Relaxed point defects in GaSiTe (R-3m)

Each is one defect in a periodic cell, named by the atoms that it adds and removes. Nearby atoms may have rearranged, and its site needn't be the most stable one. Unless it was free, the lattice is the bulk crystal's, which may come from another functional.

One interstitial Si atom (Ga16Si17Te16, charge +1, atomic moments summing to 0.4 μB), relaxed in r2SCAN+rVV10:
49
Lattice="1.9911 -10.3463 0 -9.9557 -3.4488 0 0 -4.5983 -11.6228" pbc="T T T"
Si -5.972 -17.247 -11.267
Si -7.955 -13.803 -11.278
Si -3.985 -13.803 -11.274
Si 0.01 -13.799 -11.264
Si -1.991 -10.358 -11.285
Si -5.975 -10.349 -11.291
Si -3.981 -6.882 -11.275
Si 0.002 -6.903 -11.262
Ga -7.903 -13.785 -8.881
Ga -4.011 -13.836 -8.873
Ga 0.025 -13.832 -8.865
Ga -1.995 -10.38 -8.883
Ga -6.041 -10.33 -8.903
Ga -4.001 -6.98 -8.874
Ga -7.983 -6.918 -8.871
Ga -0.017 -6.922 -8.87
Te -7.966 -11.515 -7.573
Te -4.002 -11.52 -7.588
Te 0.01 -11.525 -7.561
Te -5.986 -8.073 -7.566
Te -2.006 -8.085 -7.578
Te 0.014 -4.637 -7.554
Te -5.971 -14.982 -7.542
Te -3.982 -4.603 -7.541
Si -1.989 -12.648 -5.814
Te -7.968 -13.765 -4.089
Te -3.986 -13.774 -4.07
Te -5.984 -10.311 -4.076
Te -1.99 -10.344 -4.087
Te -7.964 -6.877 -4.054
Te -3.967 -6.868 -4.057
Te 0.021 -6.881 -4.063
Te -1.965 -3.428 -4.042
Ga -7.94 -11.484 -2.756
Ga -4.006 -11.465 -2.767
Ga 0.03 -11.458 -2.756
Ga -5.956 -8.024 -2.763
Ga -1.97 -7.966 -2.757
Ga -8.023 -4.605 -2.748
Ga -3.971 -4.575 -2.748
Ga 0.071 -4.623 -2.727
Si -7.96 -11.497 -0.36
Si -3.988 -11.496 -0.367
Si -1.989 -8.068 -0.356
Si -5.971 -8.046 -0.369
Si -1.985 -1.146 -0.355
Si -7.969 -4.594 -0.35
Si -3.977 -4.592 -0.346
Si 0.006 -4.601 -0.34

One interstitial Si atom (Ga16Si17Te16, charge +3, atomic moments summing to 0.6 μB), relaxed in r2SCAN+rVV10:
49
Lattice="1.9911 -10.3463 0 -9.9557 -3.4488 0 0 -4.5983 -11.6228" pbc="T T T"
Si -3.973 -13.77 -11.464
Si -5.982 -17.243 -11.291
Si -7.96 -13.799 -11.304
Si -0.003 -13.806 -11.295
Si -5.971 -10.366 -11.285
Si -1.952 -10.377 -11.254
Si -3.971 -6.888 -11.274
Si -0.023 -6.921 -11.216
Ga -3.972 -13.807 -9.133
Ga -8.056 -13.726 -8.899
Ga 0.08 -13.727 -8.894
Ga -6.114 -10.374 -8.876
Ga -1.848 -10.342 -8.854
Ga -7.973 -7.075 -8.889
Ga -4.026 -7.054 -8.873
Ga -0.066 -6.924 -8.819
Te -5.951 -14.965 -7.737
Te -3.982 -11.548 -7.682
Te -4.009 -4.61 -7.667
Te -8.013 -11.516 -7.508
Te 0.051 -11.521 -7.483
Te -5.991 -8.119 -7.513
Te -2.027 -8.095 -7.503
Te -0.03 -4.62 -7.527
Si -4.022 -13.821 -6.195
Te -7.959 -13.763 -4.067
Te -5.971 -10.324 -4.092
Te -1.972 -10.343 -4.096
Te -7.974 -6.856 -4.112
Te -3.959 -6.875 -4.085
Te 0.038 -6.866 -4.106
Te -1.985 -3.434 -4.064
Te -5.945 -3.475 -3.527
Ga -7.952 -11.465 -2.769
Ga 0.005 -11.484 -2.763
Ga -5.98 -7.997 -2.825
Ga -1.926 -8.027 -2.83
Ga 0.025 -4.594 -2.785
Ga -3.971 -11.291 -2.72
Ga -8.153 -4.688 -2.671
Ga -3.761 -4.707 -2.644
Si -7.972 -11.496 -0.361
Si -5.997 -8.039 -0.427
Si -1.953 -8.04 -0.43
Si 0.005 -4.594 -0.368
Si -1.979 -1.154 -0.355
Si -3.979 -11.503 -0.346
Si -7.996 -4.618 -0.284
Si -3.953 -4.615 -0.253

One interstitial Si atom (Ga16Si17Te16, charge -1, atomic moments summing to 0.5 μB), loosely relaxed in r2SCAN+rVV10:
49
Lattice="1.9911 -10.3463 0 -9.9557 -3.4488 0 0 -4.5983 -11.6228" pbc="T T T"
Si -4.027 -13.715 -11.405
Si -5.969 -10.34 -11.357
Si -3.964 -6.934 -11.422
Si -5.963 -17.207 -11.314
Si -7.963 -13.784 -11.344
Si 0.102 -13.765 -11.321
Si -1.963 -10.33 -11.307
Si 0.003 -6.884 -11.279
Ga -3.976 -6.866 -9.056
Ga -3.973 -13.773 -9.041
Ga -5.954 -10.352 -8.958
Ga -7.959 -13.83 -8.948
Ga 0.072 -13.777 -8.947
Ga -1.972 -10.318 -8.908
Ga -7.955 -6.884 -8.907
Ga -0.005 -6.886 -8.888
Si -1.947 -14.903 -8.544
Te -5.945 -14.908 -7.668
Te -7.94 -11.512 -7.669
Te -3.956 -11.512 -7.661
Te -5.922 -8.054 -7.7
Te 0.01 -11.502 -7.627
Te -2.022 -8.006 -7.642
Te 0.026 -4.59 -7.593
Te -4.608 -4.9 -6.23
Te -5.96 -10.296 -4.191
Te -7.977 -6.798 -4.184
Te -7.979 -13.763 -4.132
Te -1.961 -10.308 -4.079
Te 0.017 -6.842 -4.103
Te -1.988 -3.419 -4.112
Te -3.913 -6.987 -3.951
Te -4.035 -13.677 -3.865
Ga -7.915 -11.45 -2.87
Ga -6.063 -8.026 -2.859
Ga 0.026 -11.482 -2.791
Ga -8.037 -4.572 -2.756
Ga -3.944 -4.613 -2.8
Ga 0.026 -4.527 -2.818
Ga -3.994 -11.314 -2.74
Ga -1.873 -8.061 -2.704
Si -7.925 -11.46 -0.487
Si -6.024 -8.012 -0.494
Si -3.971 -11.441 -0.377
Si -7.978 -4.574 -0.373
Si -3.961 -4.629 -0.445
Si 0.015 -4.569 -0.419
Si -1.969 -1.127 -0.405
Si -1.941 -8.042 -0.337

One interstitial Si atom (Ga16Si17Te16, charge -3, atomic moments summing to 0.4 μB), loosely relaxed in r2SCAN+rVV10:
49
Lattice="1.9911 -10.3463 0 -9.9557 -3.4488 0 0 -4.5983 -11.6228" pbc="T T T"
Si -5.94 -12.652 -11.442
Si -5.87 -17.176 -11.259
Si -1.961 -10.422 -11.263
Si 0.058 -6.911 -11.269
Si -7.986 -13.829 -11.196
Si 0.09 -13.829 -11.198
Si -5.946 -10.299 -11.193
Si -3.913 -6.952 -11.233
Si -2.768 -14.438 -10.246
Ga -4.774 -13.4 -9.371
Ga -2.004 -10.427 -8.862
Ga -7.941 -6.874 -8.851
Ga 0.02 -6.936 -8.869
Ga -8.012 -13.893 -8.797
Ga -0.062 -13.903 -8.785
Ga -5.949 -10.289 -8.794
Ga -3.962 -6.88 -8.811
Te -7.945 -11.537 -7.569
Te -1.95 -8.116 -7.576
Te 0.055 -4.646 -7.558
Te -5.995 -14.97 -7.496
Te -0.057 -11.576 -7.491
Te -3.989 -11.519 -7.547
Te -5.973 -8.007 -7.493
Te -3.924 -4.714 -7.36
Te -7.971 -6.823 -4.167
Te -3.871 -6.831 -4.19
Te -3.939 -13.809 -4.057
Te 0.071 -6.869 -4.063
Te -7.925 -13.731 -3.993
Te -5.928 -10.31 -4.05
Te -1.937 -10.332 -4.037
Te -1.951 -3.405 -3.996
Ga -7.905 -4.607 -2.763
Ga -3.941 -4.64 -2.765
Ga 0.098 -4.577 -2.783
Ga -3.944 -11.471 -2.721
Ga 0.051 -11.45 -2.707
Ga -7.893 -11.403 -2.73
Ga -2.024 -8.012 -2.7
Ga -5.931 -7.916 -2.574
Si -4.074 -9.053 -0.938
Si -3.93 -4.67 -0.354
Si 0.021 -4.627 -0.367
Si -7.88 -11.492 -0.332
Si -3.829 -11.439 -0.291
Si -1.915 -8.144 -0.26
Si -7.909 -4.554 -0.348
Si -1.941 -1.165 -0.314

One interstitial Te atom (Ga16Si16Te17, charge +2), loosely relaxed in r2SCAN+rVV10:
49
Lattice="1.9911 -10.3463 0 -9.9557 -3.4488 0 0 -4.5983 -11.6228" pbc="T T T"
Si -3.978 -13.741 -11.405
Si -5.984 -17.259 -11.347
Si -7.968 -13.775 -11.344
Si 0.017 -13.789 -11.331
Si -5.973 -10.335 -11.279
Si -3.957 -6.9 -11.313
Si -1.93 -10.375 -11.192
Si -0.041 -6.926 -11.179
Ga -3.997 -13.662 -9.059
Ga -8.16 -13.642 -8.953
Ga -7.973 -7.06 -8.967
Ga 0.189 -13.662 -8.939
Ga -5.997 -10.338 -8.883
Ga -3.966 -7.033 -8.92
Ga -1.973 -10.374 -8.811
Ga -0.088 -6.934 -8.795
Te -6.059 -14.968 -7.943
Te -3.918 -4.59 -7.887
Te -4.012 -11.496 -7.585
Te -5.982 -8.033 -7.57
Te 0.001 -4.61 -7.551
Te -7.975 -11.47 -7.543
Te 0.035 -11.492 -7.497
Te -2.032 -8.095 -7.484
Te -4.046 -14.698 -5.86
Te -7.94 -13.753 -4.104
Te -5.954 -10.292 -4.109
Te -1.961 -10.324 -4.101
Te -8.007 -6.862 -4.127
Te -3.931 -6.882 -4.073
Te 0.021 -6.852 -4.116
Te -2.006 -3.409 -4.095
Te -5.965 -3.47 -3.24
Ga 0.024 -11.463 -2.78
Ga -7.944 -11.445 -2.813
Ga -5.986 -7.97 -2.825
Ga -1.917 -8.027 -2.797
Ga -0.007 -4.587 -2.786
Ga -3.963 -11.219 -2.715
Ga -8.239 -4.741 -2.629
Ga -3.701 -4.726 -2.614
Si -7.959 -11.477 -0.412
Si -5.987 -8.008 -0.427
Si -1.957 -8.023 -0.403
Si -0.014 -4.578 -0.373
Si -1.968 -1.146 -0.367
Si -3.974 -11.474 -0.335
Si -8.029 -4.642 -0.281
Si -3.917 -4.632 -0.255

One interstitial Te atom (Ga16Si16Te17, charge +4), loosely relaxed in r2SCAN+rVV10:
49
Lattice="1.9911 -10.3463 0 -9.9557 -3.4488 0 0 -4.5983 -11.6228" pbc="T T T"
Si -7.965 -13.816 -11.307
Si -4.004 -13.798 -11.317
Si 0.038 -13.797 -11.303
Si -5.974 -10.363 -11.278
Si -1.983 -10.358 -11.347
Si -3.989 -6.858 -11.292
Si -5.99 -17.245 -11.236
Si 0.015 -6.903 -11.246
Ga -1.962 -10.372 -8.954
Ga -4.031 -13.876 -8.936
Ga 0.088 -13.872 -8.921
Ga -7.795 -13.715 -8.904
Ga -6.169 -10.258 -8.878
Ga -4.001 -7.125 -8.901
Ga -8.02 -6.921 -8.831
Ga -0.006 -6.929 -8.835
Te -4 -11.524 -7.712
Te 0.054 -11.527 -7.695
Te -3.968 -4.667 -7.697
Te -1.996 -8.127 -7.572
Te -5.954 -14.975 -7.523
Te -7.974 -11.53 -7.501
Te -5.997 -8.056 -7.516
Te -0.007 -4.656 -7.501
Te -1.993 -12.649 -5.816
Te -7.982 -13.773 -4.11
Te -5.966 -10.296 -4.129
Te -7.951 -6.869 -4.132
Te 0.032 -6.892 -4.112
Te -3.973 -6.822 -4.057
Te -4.029 -13.771 -3.928
Te -2.005 -10.288 -3.933
Te -1.969 -3.42 -3.923
Ga -7.904 -11.484 -2.797
Ga -5.964 -8.022 -2.796
Ga 0.2 -4.688 -2.752
Ga -4.071 -11.423 -2.706
Ga 0.049 -11.418 -2.693
Ga -1.964 -7.834 -2.733
Ga -8.133 -4.685 -2.731
Ga -3.998 -4.578 -2.673
Si -7.945 -11.498 -0.392
Si -5.985 -8.042 -0.385
Si 0.004 -4.583 -0.353
Si -4.019 -11.495 -0.325
Si -1.982 -8.089 -0.341
Si -7.961 -4.58 -0.326
Si -3.985 -4.591 -0.279
Si -1.967 -1.148 -0.312

One interstitial Te atom (Ga16Si16Te17, charge -2), loosely relaxed in r2SCAN+rVV10:
49
Lattice="1.9911 -10.3463 0 -9.9557 -3.4488 0 0 -4.5983 -11.6228" pbc="T T T"
Si -5.901 -17.167 -11.308
Si -1.991 -10.408 -11.301
Si 0.046 -6.906 -11.314
Si -7.966 -13.833 -11.193
Si 0.042 -13.81 -11.208
Si -5.93 -10.295 -11.21
Si -3.938 -6.883 -11.22
Te -2.999 -14.289 -9.64
Ga -5.274 -13.108 -9.116
Ga -2.088 -10.547 -8.889
Ga 0.006 -6.926 -8.923
Ga -7.88 -6.751 -8.887
Ga -8.04 -13.899 -8.776
Ga -0.046 -13.925 -8.762
Ga -5.964 -10.238 -8.792
Ga -3.918 -6.829 -8.773
Te -1.91 -8.192 -7.674
Te 0.148 -4.634 -7.664
Te -7.975 -11.507 -7.605
Te -0.102 -11.599 -7.531
Te -5.964 -7.928 -7.542
Te -6.151 -15.022 -7.309
Te -4.056 -11.337 -7.349
Te -3.557 -4.896 -7.014
Te -3.914 -13.901 -4.204
Te 0.165 -6.829 -4.238
Te -1.881 -10.361 -4.138
Te -7.913 -6.863 -4.077
Te -7.907 -13.759 -4.016
Te -5.913 -10.314 -4.03
Te -3.909 -6.94 -3.988
Te -1.898 -3.431 -4.013
Ga -3.886 -11.606 -2.94
Ga -1.77 -8.013 -2.913
Ga -7.916 -11.438 -2.762
Ga -7.869 -4.577 -2.761
Ga -3.923 -4.599 -2.774
Ga 0.103 -4.624 -2.765
Ga 0.059 -11.473 -2.734
Ga -5.976 -8.021 -2.596
Si -3.893 -11.567 -0.577
Si -1.845 -8.045 -0.552
Si -7.939 -11.491 -0.365
Si -3.891 -9.201 -0.396
Si -7.91 -4.554 -0.353
Si -3.948 -4.584 -0.366
Si 0.023 -4.636 -0.353
Si -1.957 -1.143 -0.35
Si -5.979 -8.028 -0.145

One interstitial Te atom (Ga16Si16Te17, charge -4), loosely relaxed in r2SCAN+rVV10:
49
Lattice="1.9911 -10.3463 0 -9.9557 -3.4488 0 0 -4.5983 -11.6228" pbc="T T T"
Si -7.713 -13.631 -11.51
Si -3.947 -13.764 -11.304
Si -5.935 -10.303 -11.317
Si -3.995 -6.933 -11.277
Si -0.006 -6.882 -11.288
Si -6.015 -17.238 -11.197
Si -1.865 -10.378 -11.114
Te 0.561 -12.15 -9.477
Ga -1.996 -4.656 -9.539
Ga -7.73 -13.623 -9.129
Ga -3.986 -13.764 -8.909
Ga -6.126 -10.364 -8.924
Ga -4.044 -6.796 -8.864
Ga -0.268 -6.664 -8.9
Ga -8.109 -6.922 -8.784
Ga -1.93 -10.38 -8.657
Te -8.135 -11.509 -7.697
Te -5.965 -14.901 -7.599
Te -4.14 -11.461 -7.626
Te -6.024 -8.068 -7.606
Te -3.981 -4.48 -7.619
Te -2.104 -7.986 -7.532
Te 0.057 -4.607 -7.272
Te -0.448 -11.459 -6.772
Te -3.961 -6.745 -4.249
Te -5.968 -10.268 -4.108
Te -1.968 -3.496 -4.148
Te -7.955 -13.726 -4.049
Te -3.96 -13.729 -4.013
Te -2.075 -10.255 -3.988
Te 0.029 -6.87 -3.977
Te -7.973 -6.821 -4.011
Ga -0.019 -11.519 -2.87
Ga -5.847 -7.934 -2.89
Ga -4.058 -11.426 -2.695
Ga -2.066 -7.926 -2.741
Ga -3.924 -4.562 -2.725
Ga -7.968 -4.505 -2.721
Ga -0.02 -4.549 -2.694
Ga -7.917 -11.45 -2.63
Si -5.811 -7.911 -0.52
Si -2.053 -1.322 -0.513
Si -1.979 -8.036 -0.374
Si -4.034 -11.497 -0.302
Si -0.012 -9.345 -0.267
Si -7.975 -4.551 -0.34
Si -3.912 -4.606 -0.303
Si 0.075 -4.576 -0.292
Si -7.989 -11.416 -0.226

One interstitial Te atom (Ga16Si16Te17, charge +1, atomic moments summing to 0.6 μB), loosely relaxed in r2SCAN+rVV10:
49
Lattice="1.9911 -10.3463 0 -9.9557 -3.4488 0 0 -4.5983 -11.6228" pbc="T T T"
Si -5.988 -17.255 -11.362
Si -7.987 -13.771 -11.375
Si 0.038 -13.782 -11.363
Si -3.978 -13.73 -11.336
Si -5.976 -10.338 -11.3
Si -3.958 -6.905 -11.324
Si -1.923 -10.387 -11.182
Si -0.055 -6.939 -11.184
Ga -8.103 -13.717 -8.988
Ga -3.991 -13.692 -8.988
Ga 0.139 -13.727 -8.984
Ga -7.983 -7.015 -8.986
Ga -5.983 -10.338 -8.904
Ga -3.965 -6.981 -8.936
Ga -1.959 -10.393 -8.807
Ga -0.079 -6.954 -8.803
Te -6.048 -14.97 -7.91
Te -3.909 -4.582 -7.861
Te -7.961 -11.505 -7.591
Te -4.01 -11.478 -7.581
Te -5.984 -8.026 -7.614
Te 0.006 -4.619 -7.593
Te 0.049 -11.531 -7.54
Te -2.039 -8.1 -7.51
Te -4.064 -14.544 -5.598
Te -7.926 -13.762 -4.141
Te -5.943 -10.287 -4.136
Te -1.965 -10.325 -4.102
Te -8.011 -6.875 -4.121
Te -3.944 -6.877 -4.091
Te 0.008 -6.86 -4.124
Te -2.024 -3.405 -4.133
Te -5.957 -3.433 -3.048
Ga -7.933 -11.452 -2.849
Ga 0.035 -11.466 -2.8
Ga -5.983 -7.974 -2.821
Ga -1.945 -8.022 -2.798
Ga -0.029 -4.584 -2.805
Ga -3.967 -11.163 -2.679
Ga -8.263 -4.755 -2.623
Ga -3.66 -4.745 -2.606
Si -7.953 -11.472 -0.459
Si -5.985 -8.018 -0.426
Si -1.963 -8.031 -0.401
Si -0.035 -4.584 -0.404
Si -1.967 -1.148 -0.389
Si -3.977 -11.447 -0.311
Si -8.049 -4.649 -0.277
Si -3.9 -4.646 -0.252

One interstitial Te atom (Ga16Si16Te17, charge +3, atomic moments summing to 0.6 μB), relaxed in r2SCAN+rVV10:
49
Lattice="1.9911 -10.3463 0 -9.9557 -3.4488 0 0 -4.5983 -11.6228" pbc="T T T"
Si -7.947 -13.825 -11.264
Si -4.009 -13.798 -11.319
Si 0.036 -13.798 -11.299
Si -1.981 -10.355 -11.335
Si -6.007 -10.347 -11.333
Si -3.988 -6.864 -11.29
Si -5.99 -17.246 -11.242
Si 0.018 -6.906 -11.234
Ga -6.178 -10.277 -8.957
Ga 0.073 -13.859 -8.92
Ga -4.07 -13.826 -8.942
Ga -7.792 -13.728 -8.868
Ga -2.033 -10.363 -8.949
Ga -4.031 -7.091 -8.897
Ga -8.023 -6.921 -8.837
Ga -0.02 -6.912 -8.832
Te -4.115 -11.466 -7.777
Te 0.005 -11.515 -7.692
Te -4.001 -4.623 -7.708
Te -2.022 -8.104 -7.582
Te -5.955 -14.982 -7.504
Te -7.99 -11.513 -7.519
Te -6.019 -8.077 -7.547
Te -0.017 -4.637 -7.502
Te -1.988 -12.65 -5.818
Te -7.981 -13.769 -4.125
Te -5.95 -10.311 -4.126
Te -7.936 -6.887 -4.114
Te 0.052 -6.877 -4.079
Te -3.955 -6.839 -4.046
Te -3.983 -13.782 -3.94
Te -1.966 -10.328 -3.926
Te -1.854 -3.478 -3.853
Ga -7.898 -11.485 -2.793
Ga -5.953 -8.034 -2.797
Ga -8.131 -4.673 -2.762
Ga 0.09 -11.467 -2.684
Ga -4.048 -11.44 -2.712
Ga -1.944 -7.858 -2.737
Ga 0.207 -4.672 -2.674
Ga -3.935 -4.578 -2.679
Si -7.944 -11.499 -0.389
Si -5.988 -8.043 -0.395
Si -7.978 -4.573 -0.366
Si -4.016 -11.496 -0.332
Si -1.984 -8.086 -0.343
Si -3.988 -4.595 -0.293
Si 0.037 -4.602 -0.297
Si -1.962 -1.151 -0.307

Ga in place of one Te atom (Ga17Si16Te15, charge -3), loosely relaxed in r2SCAN+rVV10:
48
Lattice="1.9911 -10.3463 0 -9.9557 -3.4488 0 0 -4.5983 -11.6228" pbc="T T T"
Si -7.976 -13.811 -11.272
Si -3.978 -13.795 -11.299
Si -1.984 -10.361 -11.289
Si -5.99 -10.341 -11.274
Si -3.974 -6.895 -11.267
Si -6.007 -17.238 -11.197
Si 0.026 -13.813 -11.171
Si -0.008 -6.908 -11.223
Ga -3.987 -13.862 -8.902
Ga -7.966 -13.814 -8.864
Ga -1.955 -10.37 -8.89
Ga -6.005 -10.346 -8.87
Ga -3.984 -6.93 -8.864
Ga 0.462 -14.083 -8.753
Ga -8.423 -7.151 -8.76
Ga -0.031 -6.47 -8.797
Te -7.997 -11.505 -7.662
Te -3.979 -11.531 -7.655
Te -1.961 -8.076 -7.66
Te -6.004 -8.044 -7.658
Te -3.939 -4.596 -7.681
Te -5.968 -14.997 -7.649
Te 0.006 -11.565 -7.65
Ga 0.032 -4.709 -7.04
Te -0.002 -6.867 -4.184
Te -7.961 -13.773 -4.072
Te -3.978 -13.763 -4.066
Te -5.978 -10.326 -4.051
Te -1.983 -10.328 -4.085
Te -7.959 -6.858 -4.094
Te -3.979 -6.887 -4.054
Te -2 -3.418 -4.089
Ga -8.002 -11.466 -2.764
Ga 0.009 -11.473 -2.751
Ga -5.983 -8.017 -2.761
Ga -1.928 -8.025 -2.768
Ga -3.971 -4.58 -2.762
Ga 0.01 -4.596 -2.799
Ga -3.969 -11.468 -2.741
Ga -7.956 -4.572 -2.742
Si -7.979 -11.51 -0.374
Si -1.945 -8.073 -0.356
Si -5.989 -8.046 -0.37
Si -7.995 -4.581 -0.357
Si -3.986 -4.599 -0.37
Si -0.001 -4.589 -0.39
Si -1.98 -1.139 -0.365
Si -4.004 -11.512 -0.349

Ga in place of one Te atom (Ga17Si16Te15, charge +2, atomic moments summing to 0.6 μB), relaxed in r2SCAN+rVV10:
48
Lattice="1.9911 -10.3463 0 -9.9557 -3.4488 0 0 -4.5983 -11.6228" pbc="T T T"
Si 0.009 -13.821 -11.405
Si -5.995 -17.306 -11.323
Si -7.957 -13.808 -11.275
Si -3.994 -13.834 -11.265
Si -5.97 -10.364 -11.307
Si -4.001 -6.915 -11.313
Si 0.021 -6.858 -11.326
Si -1.998 -10.348 -11.247
Ga -0.31 -13.672 -9.045
Ga -4.038 -13.892 -8.854
Ga -7.974 -13.834 -8.878
Ga -5.967 -10.396 -8.895
Ga -8.248 -7.333 -8.916
Ga -4.014 -6.94 -8.91
Ga 0.179 -6.502 -8.915
Ga -2.002 -10.319 -8.835
Te -1.874 -7.877 -7.662
Te -6.085 -15.211 -7.643
Te -3.999 -11.551 -7.571
Te 0.018 -11.562 -7.56
Te -7.996 -11.474 -7.612
Te -6.029 -8.107 -7.603
Te -3.96 -4.668 -7.552
Ga 0.098 -4.662 -6.162
Te -7.968 -13.757 -4.124
Te -3.951 -13.782 -4.121
Te -5.947 -10.345 -4.114
Te -2.005 -10.321 -4.065
Te -3.993 -6.895 -4.104
Te -7.967 -6.925 -4.028
Te 0 -6.853 -3.973
Te -1.962 -3.453 -4.039
Ga -7.951 -4.544 -2.862
Ga -7.891 -11.484 -2.789
Ga -3.985 -11.511 -2.776
Ga 0.017 -11.444 -2.814
Ga -5.923 -8.095 -2.767
Ga -2.047 -8.041 -2.762
Ga -3.998 -4.623 -2.781
Ga 0.006 -4.555 -2.653
Si -7.945 -4.626 -0.464
Si -7.945 -11.499 -0.39
Si -4.009 -11.522 -0.363
Si -5.97 -8.065 -0.363
Si -2.022 -8.043 -0.352
Si -3.979 -4.611 -0.374
Si -2.002 -1.186 -0.408
Si 0.001 -4.588 -0.26

Ga in place of one Te atom (Ga17Si16Te15, charge -2, atomic moments summing to 0.6 μB), loosely relaxed in r2SCAN+rVV10:
48
Lattice="1.9911 -10.3463 0 -9.9557 -3.4488 0 0 -4.5983 -11.6228" pbc="T T T"
Si -6.008 -17.261 -11.255
Si -7.974 -13.806 -11.273
Si -3.992 -13.796 -11.28
Si -5.989 -10.34 -11.286
Si -1.993 -10.342 -11.278
Si -3.979 -6.891 -11.273
Si 0.013 -6.879 -11.262
Si 0.012 -13.797 -11.168
Ga -4.01 -13.887 -8.881
Ga -7.98 -13.837 -8.872
Ga -5.974 -10.368 -8.882
Ga -1.952 -10.33 -8.879
Ga -8.386 -7.302 -8.855
Ga -3.992 -6.905 -8.875
Ga 0.146 -6.503 -8.852
Ga 0.399 -14.018 -8.746
Te -6.027 -15.116 -7.667
Te -1.91 -7.968 -7.668
Te -7.95 -11.528 -7.627
Te -3.972 -11.53 -7.632
Te -0.011 -11.538 -7.62
Te -5.996 -8.071 -7.647
Te -3.953 -4.594 -7.648
Ga -0.039 -4.704 -6.972
Te -7.968 -13.768 -4.088
Te -3.965 -13.761 -4.101
Te -5.977 -10.326 -4.052
Te -2.001 -10.316 -4.053
Te -7.963 -6.877 -4.105
Te -3.98 -6.884 -4.052
Te -0.011 -6.86 -4.112
Te -2.004 -3.404 -4.06
Ga -7.986 -11.472 -2.763
Ga -5.982 -8.02 -2.764
Ga -7.944 -4.576 -2.805
Ga -3.982 -4.579 -2.765
Ga 0.008 -4.568 -2.772
Ga -3.985 -11.485 -2.744
Ga 0.009 -11.452 -2.745
Ga -1.956 -8.018 -2.737
Si -7.988 -11.507 -0.374
Si -5.989 -8.044 -0.372
Si -7.975 -4.589 -0.422
Si -3.99 -4.592 -0.371
Si 0 -4.581 -0.366
Si -1.985 -1.123 -0.355
Si -4.005 -11.506 -0.349
Si -1.964 -8.06 -0.33

Si in place of one Ga atom (Ga15Si17Te16, charge -1), loosely relaxed in r2SCAN+rVV10:
48
Lattice="1.9911 -10.3463 0 -9.9557 -3.4488 0 0 -4.5983 -11.6228" pbc="T T T"
Si -5.954 -17.226 -11.267
Si -7.946 -13.77 -11.286
Si -3.962 -13.786 -11.265
Si 0.005 -13.782 -11.275
Si -5.968 -10.328 -11.265
Si -3.976 -6.895 -11.266
Si 0.024 -6.886 -11.313
Si -1.981 -10.346 -11.245
Ga -7.968 -13.792 -8.884
Ga -3.984 -13.795 -8.868
Ga 0.002 -13.803 -8.878
Ga -5.967 -10.352 -8.871
Ga -7.957 -6.896 -8.877
Ga -3.98 -6.912 -8.87
Ga 0.001 -6.928 -8.919
Ga -2.003 -10.39 -8.846
Te -5.972 -14.951 -7.574
Te -7.967 -11.499 -7.574
Te 0.019 -11.518 -7.553
Te -5.97 -8.053 -7.567
Te -1.973 -8.057 -7.58
Te -3.969 -4.608 -7.575
Te 0.015 -4.627 -7.608
Te -4.001 -11.519 -7.53
Te -1.982 -10.385 -4.063
Te -3.995 -6.91 -4.12
Te -1.881 -3.402 -4.094
Te -3.956 -13.802 -4.032
Te -7.95 -13.726 -4.025
Te -5.955 -10.299 -4.026
Te 0.022 -6.849 -4.047
Te -8.049 -6.916 -3.923
Ga -3.967 -11.511 -2.764
Ga 0.038 -11.473 -2.755
Ga -6.014 -7.966 -2.767
Ga -1.999 -8.026 -2.797
Ga -7.928 -4.63 -2.779
Ga -3.864 -4.648 -2.765
Ga -7.934 -11.433 -2.732
Si -1.142 -5.225 -2.357
Si -3.97 -11.48 -0.365
Si -5.942 -8.028 -0.368
Si -1.984 -8.03 -0.381
Si -7.949 -4.566 -0.379
Si -3.97 -4.594 -0.353
Si 0.003 -4.587 -0.392
Si -1.983 -1.14 -0.36
Si -7.953 -11.475 -0.342

Si in place of one Te atom (Ga16Si17Te15, charge -2), relaxed in r2SCAN+rVV10:
48
Lattice="1.9911 -10.3463 0 -9.9557 -3.4488 0 0 -4.5983 -11.6228" pbc="T T T"
Si -7.979 -13.815 -11.272
Si -3.988 -13.805 -11.281
Si -5.99 -10.352 -11.269
Si -1.994 -10.365 -11.278
Si -3.983 -6.905 -11.263
Si -5.994 -17.252 -11.21
Si 0.002 -13.816 -11.197
Si -0.01 -6.916 -11.216
Ga -3.992 -13.861 -8.885
Ga -7.976 -13.807 -8.871
Ga -5.998 -10.366 -8.87
Ga -1.973 -10.375 -8.881
Ga -4.009 -6.941 -8.863
Ga 0.28 -14 -8.79
Ga -8.277 -7.083 -8.796
Ga -0.028 -6.615 -8.803
Te -5.986 -14.998 -7.63
Te 0.006 -11.558 -7.633
Te -7.993 -11.508 -7.63
Te -3.983 -11.539 -7.626
Te -6.016 -8.067 -7.628
Te -1.984 -8.076 -7.628
Te -3.963 -4.624 -7.633
Si 0.001 -4.654 -7.462
Te -7.973 -13.781 -4.055
Te -3.987 -13.782 -4.056
Te -1.997 -10.337 -4.054
Te -7.972 -6.875 -4.078
Te -3.989 -6.889 -4.051
Te -0.006 -6.888 -4.109
Te -1.994 -3.436 -4.077
Te -5.98 -10.337 -4.048
Ga -5.987 -8.028 -2.758
Ga -1.964 -8.032 -2.754
Ga -3.971 -4.584 -2.756
Ga 0.004 -4.601 -2.773
Ga -7.985 -11.48 -2.749
Ga -3.984 -11.488 -2.738
Ga 0.001 -11.494 -2.746
Ga -7.965 -4.589 -2.743
Si -7.98 -11.518 -0.357
Si -5.99 -8.053 -0.365
Si -1.975 -8.071 -0.353
Si -7.993 -4.597 -0.353
Si -3.991 -4.605 -0.363
Si -0.009 -4.598 -0.371
Si -1.988 -1.155 -0.355
Si -4.003 -11.514 -0.346
